Relaxed structures: P42/mnm RuO2(110) on Pm-3m NdHg(110)

3 cells of RuO2(110) on 3 of NdHg(110), with [1-10] along [1-11]; the film is strained by +4.2% and −0.2% in the plane and −0.1% along its normal. The learned potential PET-MAD placed the film on the substrate, for up to three pairs of terminations. DFT then relaxed up to 6 Å on each side of the interface, with the rest of the substrate held and the rest of the film rigid, and the same atoms of each slab alone.

The interface (15 Hg, 15 Nd, 48 O and 24 Ru atoms), relaxed in r2SCAN+rVV10:
102
Lattice="3.8 5.3741 0 -7.6001 5.3741 0 0 0 38.4" pbc="T T F"
Nd -3.804 5.356 6.761
Nd -0.004 5.356 6.761
Nd -3.804 10.73 6.761
Hg -1.904 2.67 7.006
Hg -5.704 8.044 7.006
Hg -1.904 8.044 7.006
Hg -5.691 5.372 9.457
Hg -1.891 5.372 9.457
Hg 1.909 5.372 9.457
Nd 0.001 2.682 9.741
Nd -3.799 8.056 9.741
Nd 0.001 8.056 9.741
Nd 0 0 12.466
Hg -1.9 2.687 12.466
Hg 1.9 2.687 12.466
Nd -3.8 5.374 12.466
Nd 0 5.374 12.466
Hg -1.9 8.061 12.466
Nd -0.145 2.5 15.032
Hg 1.712 5.234 15.089
Hg -1.945 5.321 15.183
Hg -5.643 5.465 15.217
Nd -0.068 8.017 15.18
Nd -3.815 8.078 15.206
Hg -2.036 2.372 17.732
Hg -1.911 7.98 17.763
Hg -4.502 9.619 17.784
Nd -3.763 5.043 18.144
Nd 0.055 5.246 18.102
Nd 0.942 1.427 18.305
O -4.51 6.915 19.247
O 0.629 3.397 19.325
O -1.877 5.16 19.3
O -4.306 4.446 20.415
O 0.491 5.861 20.405
O -1.804 2.623 20.537
Ru 2.504 6.062 20.491
O -6.847 6.252 20.532
O -2.006 7.721 20.497
Ru 0.002 7.848 20.488
Ru -2.547 9.634 20.538
O -4.536 9.502 20.573
Ru -0.684 4.207 20.688
Ru -3.135 6.13 20.652
Ru -5.651 7.925 20.689
O -1.899 5.2 21.835
O -4.385 7.016 21.837
O 0.657 3.414 21.852
O 2.596 6.132 22.475
O 0.045 7.92 22.452
O -2.464 9.748 22.474
O -1.323 3.303 23.727
O -3.853 5.096 23.728
Ru -1.844 5.254 23.744
O 0.168 5.41 23.714
O -6.38 6.889 23.737
Ru 1.33 7.047 23.684
Ru -4.368 7.051 23.746
O -2.358 7.205 23.71
Ru -1.201 8.836 23.687
O -4.893 9 23.705
Ru -3.733 10.64 23.694
Ru 0.693 3.463 23.753
O 2.593 6.148 24.944
O 0.06 7.939 24.944
O -2.474 9.73 24.944
O 0.692 3.46 25.647
O -1.841 5.252 25.647
O -4.374 7.043 25.647
O -1.738 2.712 26.877
Ru -0.573 4.357 26.866
O -4.271 4.504 26.877
O 0.589 6.003 26.878
Ru -3.106 6.149 26.866
Ru 2.592 6.149 26.893
O -6.804 6.295 26.877
O -1.945 7.795 26.878
Ru -5.64 7.94 26.866
Ru 0.059 7.941 26.893
O -4.478 9.586 26.878
Ru -2.474 9.732 26.893
O 0.693 3.463 28.084
O -1.84 5.254 28.084
O -4.374 7.046 28.084
O 2.594 6.148 28.831
O 0.061 7.939 28.831
O -2.473 9.73 28.831
Ru 0.694 3.465 29.942
Ru -1.839 5.256 29.942
Ru -4.372 7.048 29.942
O -1.296 3.34 30.097
O -3.829 5.131 30.097
O 0.151 5.382 30.1
O -6.362 6.923 30.097
Ru 1.326 7.051 30.121
O -2.383 7.173 30.1
Ru -1.207 8.842 30.121
O -4.916 8.964 30.1
Ru -3.741 10.633 30.121
O 2.591 6.155 31.197
O 0.058 7.946 31.197
O -2.476 9.738 31.197

The strained slab of P42/mnm RuO2(110) alone (48 O and 24 Ru atoms), relaxed in r2SCAN+rVV10:
72
Lattice="3.8 5.3741 0 -7.6001 5.3741 0 0 0 25.6" pbc="T T F"
O 0.581 3.479 6.916
O -1.952 5.27 6.916
O -4.486 7.061 6.916
O -1.861 2.712 8.031
Ru -0.684 4.377 7.982
O -4.394 4.503 8.031
O 0.493 6.04 8.03
Ru -3.217 6.168 7.982
O -6.928 6.294 8.031
O -2.04 7.832 8.03
Ru -5.75 7.96 7.982
O -4.574 9.623 8.03
Ru 2.483 6.168 8.178
Ru -0.051 7.959 8.178
Ru -2.584 9.75 8.178
O 0.582 3.479 9.3
O -1.952 5.271 9.3
O -4.485 7.062 9.3
O 2.482 6.165 10.026
O -0.052 7.957 10.026
O -2.585 9.748 10.026
O -1.427 3.325 11.22
Ru 0.581 3.478 11.206
O -3.96 5.117 11.22
Ru -1.952 5.27 11.206
O 0.056 5.423 11.221
O -6.493 6.908 11.22
Ru -4.485 7.061 11.206
Ru 1.215 7.061 11.239
O -2.477 7.214 11.221
Ru -1.318 8.852 11.239
O -5.01 9.006 11.221
Ru -3.852 10.644 11.239
O 2.482 6.165 12.449
O -0.051 7.957 12.449
O -2.585 9.748 12.449
O 0.581 3.478 13.152
O -1.952 5.269 13.152
O -4.485 7.061 13.152
O -1.849 2.73 14.382
Ru -0.684 4.375 14.37
O -4.382 4.521 14.382
O 0.478 6.021 14.382
Ru -3.217 6.166 14.37
Ru 2.481 6.167 14.398
O -6.915 6.313 14.382
O -2.056 7.812 14.382
Ru -5.751 7.958 14.37
Ru -0.052 7.958 14.398
O -4.589 9.603 14.382
Ru -2.585 9.75 14.398
O 0.582 3.481 15.588
O -1.951 5.272 15.588
O -4.485 7.063 15.588
O 2.483 6.165 16.336
O -0.05 7.957 16.336
O -2.584 9.748 16.336
Ru 0.583 3.482 17.446
Ru -1.95 5.274 17.446
Ru -4.484 7.065 17.446
O -1.407 3.357 17.602
O -3.94 5.149 17.602
O 0.04 5.399 17.605
O -6.473 6.94 17.602
Ru 1.215 7.068 17.626
O -2.494 7.191 17.605
Ru -1.318 8.86 17.626
O -5.027 8.982 17.605
Ru -3.852 10.651 17.626
O 2.48 6.172 18.701
O -0.053 7.964 18.701
O -2.587 9.755 18.701
